Relaxed surfaces of Cs4Cd3Mg3Te8 (I222)

Miller indices refer to the conventional cell with roughly a = 6.7 Å, b = 13.0 Å, c = 15.5 Å. A slab's termination, or an adsorbate's site, needn't be the most stable one. Unless it was free, the lattice is the bulk crystal's, which may come from another functional.

A (001) slab (6 Cd, 8 Cs, 6 Mg and 16 Te atoms), relaxed in r2SCAN+rVV10:
36
Lattice="6.662 0 0 0 13.0575 0 0 0 31.8659" pbc="T T F"
Cs 5.064 4.809 8.697
Cs 1.598 8.248 8.697
Te 5.193 1.626 10.38
Te 1.768 4.795 10.367
Te 4.894 8.263 10.367
Te 1.469 11.432 10.38
Cd 3.33 2.866 12.019
Mg 0.001 3.379 12.042
Mg 6.661 9.678 12.042
Cd 3.332 10.192 12.019
Mg 0 0 12.059
Cd 3.331 6.529 12.05
Te 4.875 4.785 13.659
Te 1.787 8.273 13.659
Te 1.476 1.681 13.758
Te 5.186 11.377 13.758
Cs 1.539 4.947 15.872
Cs 5.123 8.11 15.872
Cs 4.87 1.582 15.994
Cs 1.792 11.476 15.994
Te 4.807 4.848 18.108
Te 1.855 8.209 18.108
Te 1.544 1.744 18.207
Te 5.118 11.313 18.207
Cd 0 0 19.815
Mg 3.332 3.149 19.824
Cd 6.661 3.663 19.846
Mg 3.331 6.529 19.807
Cd 0.001 9.395 19.846
Mg 3.33 9.908 19.824
Te 5.099 1.734 21.499
Te 1.862 4.903 21.486
Te 4.8 8.154 21.486
Te 1.563 11.324 21.499
Cs 1.733 1.719 23.169
Cs 4.929 11.338 23.169

A (123) slab (9 Cd, 12 Cs, 9 Mg and 24 Te atoms), relaxed in r2SCAN+rVV10 with the first 18 atoms held:
54
Lattice="10.6882 0 0 -3.8235 18.2595 0 0 0 25.3101" pbc="T T F"
Cd 4.056 17.977 11.657
Mg 7.102 4.11 11.813
Cd 6.326 8.503 11.969
Te 0.003 0.126 12.325
Te -0.88 4.55 12.354
Te -1.777 9.478 12.501
Te -2.678 13.897 12.545
Cs 1.761 7.653 12.569
Cs 2.718 3.024 12.665
Cs 0.935 12.357 12.743
Cs -0.128 16.964 12.744
Te 5.315 6.015 12.807
Te 4.479 10.557 12.914
Te 3.482 15.416 12.936
Te 6.452 1.696 13.059
Mg 7.063 11.44 13.441
Cd 6.229 15.888 13.547
Mg 9.218 2.077 13.653
Cd 2.109 12.536 8.626
Te 4.845 13.053 8.814
Mg 1.343 17.294 8.754
Te 4.027 17.53 8.87
Cd 4.172 3.148 8.982
Te 6.785 4.121 9.037
Te 3.084 0.646 9.103
Cs -0.348 2.409 9.117
Te 6.009 8.593 9.1
Cs -1.148 7.051 9.345
Te 1.385 10.04 9.348
Te 2.395 5.236 9.375
Cs -2.23 11.597 9.38
Cs -3.196 15.96 9.364
Te 0.598 14.732 9.462
Mg 4.95 6.155 9.893
Cd 4.141 10.481 10.061
Mg 3.452 15.04 10.156
Cd -0.895 5.027 15.136
Mg -1.473 9.509 15.316
Cd -2.252 13.762 15.526
Te 2.044 5.352 15.946
Cs 4.827 8.343 15.923
Te 1.228 9.867 15.947
Cs 3.79 12.955 16.022
Cs 5.794 4.047 16.129
Te 0.274 14.821 16.055
Cs 3.07 17.554 16.143
Te 3.4 0.994 16.248
Te 7.308 11.306 16.245
Te 9.271 2.444 16.412
Te 6.57 15.882 16.385
Cd 1.309 2.669 16.51
Mg -1.537 16.792 16.505
Te 8.497 7.029 16.59
Mg 0.504 7.448 16.777

A (112) slab (9 Cd, 12 Cs, 9 Mg and 24 Te atoms), relaxed in r2SCAN+rVV10 with the first 22 atoms held:
54
Lattice="10.6882 0 0 4.7884 13.4191 0 0 0 31.2125" pbc="T T F"
Cs 12.449 4.957 12.503
Te 8.911 6.738 12.908
Te 4.479 7.674 13.586
Cs 11.623 9.458 13.886
Te 8.01 10.996 14.093
Cd 9.955 1.748 14.29
Mg 7.063 8.391 14.324
Te 14.17 12.363 14.864
Te 2.08 1.97 15.041
Cs 5.771 0.488 15.077
Mg 9.179 5.951 15.575
Cd 6.229 12.661 15.575
Cs 4.795 4.682 16.118
Te 8.528 3.297 16.155
Te 11.884 6.236 16.211
Mg 11.294 3.511 16.827
Cd 8.402 10.154 16.861
Te 7.392 7.534 17.027
Cs 3.837 9.178 17.221
Te 10.987 10.959 17.626
Te 6.555 11.895 18.304
Cs 8.911 0.259 18.604
Te 6.817 2.411 8.02
Cs 9.459 5.067 9.018
Te 6.027 6.85 9.35
Mg 5.531 4.181 9.472
Te 12.091 7.994 10.012
Cd 12.735 10.643 9.98
Te 4.795 11.146 10.284
Cs 8.507 9.622 10.393
Mg 7.182 1.688 10.603
Cd 4.137 8.376 10.827
Te 11.254 12.499 11.423
Cs 2.688 0.426 11.481
Te 9.853 2.039 11.499
Te 5.289 3.298 12.131
Cd 6.311 5.952 12.111
Mg 14.069 12.742 12.085
Te 5.317 1.832 18.925
Cd 11.936 5.96 19.028
Mg 9.156 12.612 19.039
Te 11.408 3.151 19.575
Te 4.143 6.209 19.748
Cs 7.846 4.715 19.831
Mg 11.308 10.253 20.342
Cd 3.419 3.526 20.494
Cs 6.883 8.966 20.68
Te 10.625 7.55 20.938
Te 13.989 10.55 21.073
Mg 13.33 7.95 21.214
Cd 5.099 0.984 21.68
Te 9.373 11.697 21.74
Cs 1.217 0.196 22.074
Te 3.96 2.91 23.15

A (103) slab (9 Cd, 12 Cs, 9 Mg and 24 Te atoms), relaxed in r2SCAN+rVV10 with the first 18 atoms held:
54
Lattice="13.0575 0 0 -6.5287 12.6641 0 0 0 27.3876" pbc="T T F"
Te 4.804 5.35 12.282
Te -1.682 5.601 12.462
Cd 2.971 3.107 12.643
Cd 6.529 3.107 12.643
Cd 10.087 3.107 12.643
Cs 4.941 9.321 12.597
Cs -1.587 9.557 12.689
Te 11.375 0.613 12.824
Te 4.804 0.863 13.003
Te 1.682 7.927 14.273
Te 8.254 8.163 14.472
Cs 1.587 11.994 14.586
Mg 0 5.735 14.689
Mg 3.463 5.735 14.689
Mg 9.594 5.735 14.689
Cs -4.941 12.14 14.792
Te 8.254 3.308 14.906
Te 1.682 3.544 15.105
Te 4.71 0.044 8.112
Te 11.334 0.339 8.321
Cs 5 4.034 8.594
Te -1.678 8.26 8.723
Cs -1.595 4.23 8.761
Te 4.967 7.818 8.752
Cd -3.366 10.433 8.773
Cd 4.255 10.353 8.821
Cd -0.191 10.638 9.006
Te 1.692 2.735 10.157
Te 8.254 2.972 10.368
Mg 9.592 0.535 10.499
Mg -0.035 0.552 10.524
Cs 1.69 6.866 10.49
Mg 3.438 0.532 10.565
Cs 8.107 6.988 10.736
Te 1.865 10.72 10.784
Te -4.905 10.996 11.006
Te 4.845 10.557 16.369
Cs 11.506 1.822 16.579
Cs 4.855 2.016 16.743
Te -1.791 10.802 16.685
Cd 2.988 8.308 16.769
Cd 6.555 8.292 16.802
Te -1.686 5.787 16.924
Cd -3.018 8.264 16.87
Te 4.801 6.052 17.104
Te 8.253 0.525 18.528
Mg 0.249 10.896 18.456
Mg -4.029 11.166 18.5
Te 1.598 0.953 18.559
Cs 8.097 4.702 18.589
Mg 3.376 11.033 18.613
Cs 1.571 4.776 18.839
Te 8.246 8.58 19.067
Te 1.838 8.834 19.301
